Relaxed surfaces of TbScSe2 (C2/m)

Miller indices refer to the conventional cell with roughly a = 17.3 Å, b = 4.0 Å, c = 7.9 Å, beta = 103.2°. A slab's termination, or an adsorbate's site, needn't be the most stable one. Unless it was free, the lattice is the bulk crystal's, which may come from another functional.

A (100) slab (6 Sc, 12 Se and 6 Tb atoms), relaxed in r2SCAN:
24
Lattice="3.9634 0 0 0 7.948 0 0 0 29.5026" pbc="T T F"
Se 0 0.097 7.399
Se 0 3.88 7.359
Sc 1.982 1.993 7.935
Tb 1.982 5.964 7.869
Sc 0 7.94 10.171
Tb 0 3.986 10.297
Se 1.982 1.877 10.562
Se 1.982 6.081 10.66
Se 0 4.056 13.232
Se 0 7.845 13.297
Tb 1.982 2.001 13.421
Sc 1.982 5.907 13.436
Sc 0 0.048 16.067
Tb 0 3.954 16.081
Se 1.982 6.058 16.206
Se 1.982 1.899 16.271
Se 0 7.822 18.842
Se 0 4.078 18.941
Tb 1.982 1.969 19.206
Sc 1.982 5.964 19.331
Sc 0 3.962 21.568
Tb 0 7.939 21.634
Se 1.982 2.075 22.144
Se 1.982 5.858 22.103

A (11-2) slab (12 Sc, 24 Se and 12 Tb atoms), relaxed in r2SCAN with the first 24 atoms held:
48
Lattice="8.8966 0 0 3.5419 10.6518 0 0 0 23.9328" pbc="T T F"
Se 7.988 6.267 10.5
Se 11.477 8.069 10.496
Se 6.221 9.815 10.498
Se 6.207 0.809 10.629
Sc 3.579 1.763 10.553
Se 0.951 2.555 10.63
Tb 7.153 3.524 10.561
Se 4.44 4.357 10.626
Tb 1.766 5.312 10.563
Tb 5.275 7.1 10.565
Sc 8.849 8.861 10.574
Sc 3.537 10.638 10.563
Se 8.818 0.073 13.303
Se 3.562 1.819 13.304
Se 8.871 8.923 13.307
Sc 6.19 0.865 13.38
Sc 0.878 2.642 13.37
Se 7.09 3.465 13.435
Sc 4.462 4.419 13.359
Se 1.834 5.211 13.437
Tb 8.035 6.18 13.367
Se 5.322 7.013 13.433
Tb 2.649 7.968 13.37
Tb 6.158 9.756 13.372
Se 7.1 3.597 7.51
Se 10.593 5.406 7.523
Se 5.348 7.16 7.544
Se 3.55 1.693 7.618
Se 3.6 10.542 7.634
Se 8.867 8.8 7.663
Tb 6.272 0.866 7.921
Tb 9.767 2.661 7.92
Tb 4.396 4.467 7.91
Sc 7.954 6.18 7.942
Sc 2.686 7.937 7.947
Sc 6.222 9.73 7.948
Tb 3.497 1.762 16.012
Sc 7.089 3.55 15.985
Sc 10.625 5.342 15.986
Sc 5.357 7.1 15.991
Tb 8.915 8.813 16.023
Tb 3.544 10.619 16.013
Se 6.219 0.935 16.314
Se 9.711 2.738 16.299
Se 4.444 4.48 16.269
Se 7.962 6.119 16.389
Se 2.718 7.874 16.41
Se 6.211 9.683 16.423
